Relaxed point defects in ScGd3Al4Be4O16 (Pm)

Each is one defect in a periodic cell, named by the atoms that it adds and removes. Nearby atoms may have rearranged, and its site needn't be the most stable one. Unless it was free, the lattice is the bulk crystal's, which may come from another functional.

One interstitial H atom (Al8Be8Gd6HO32Sc2, net moment 13 μB), relaxed in r2SCAN with the lattice free:
57
Lattice="-10.5802 5.9423 -0.0513 -10.5867 11.8846 -4.6892 21.1605 -23.7691 0.1026" pbc="T T T"
Gd 7.625 -8.912 -4.508
Gd -2.94 2.973 -4.528
Be -4.589 0.015 -4.264
Be -15.17 11.872 -4.316
O 10.018 -11.878 -3.592
O 1.602 -7.193 -3.579
O 1.601 -4.683 -3.584
O -0.562 -0.004 -3.643
O -8.979 4.686 -3.636
O -8.979 7.196 -3.63
O 6.693 -10.616 -3.451
O -0.675 -2.97 -3.485
O -3.887 -1.266 -3.502
O -3.868 1.285 -3.472
O -11.27 8.915 -3.532
O -14.448 10.602 -3.523
O 4.506 -8.912 -3.381
O -6.079 2.972 -3.432
O -6.051 5.935 -3.385
O 4.529 -5.932 -3.334
Be 0.917 -5.936 -2.762
Be -9.663 5.939 -2.813
Gd 12.939 -14.854 -2.378
Gd 2.359 -2.97 -2.426
Al 5.22 -10.419 -2.275
Al 5.22 -7.405 -2.275
Gd -2.352 -0.015 -2.26
Al -5.354 1.471 -2.32
Al -5.354 4.474 -2.32
Gd 8.228 -11.867 -2.209
H 7.685 -8.913 -2.222
Be -0.76 -2.97 -1.892
Be 9.817 -14.854 -1.845
O -4.705 2.972 -1.316
O 6.011 -11.869 -1.174
O 5.861 -8.912 -1.249
O 0.906 -5.943 -1.167
O -4.569 -0.013 -1.225
O -9.674 5.946 -1.218
O -12.028 7.608 -1.19
O 9.132 -13.547 -1.087
O 3.749 -7.571 -1.079
O -1.42 -4.287 -1.108
O 3.756 -4.313 -1.073
O -1.42 -1.653 -1.108
O -6.824 4.316 -1.125
O 14.329 -16.196 -1.028
O 0.674 -2.97 -0.989
O 11.241 -14.854 -0.949
Be -6.133 2.973 -0.39
Be 4.432 -8.912 -0.333
Sc 2.929 -5.943 -0.086
Sc 13.509 -17.823 -0.035
Al 10.656 -16.35 0.032
Al 10.656 -13.358 0.032
Al 0.085 -4.466 -0.007
Al 0.085 -1.474 -0.007
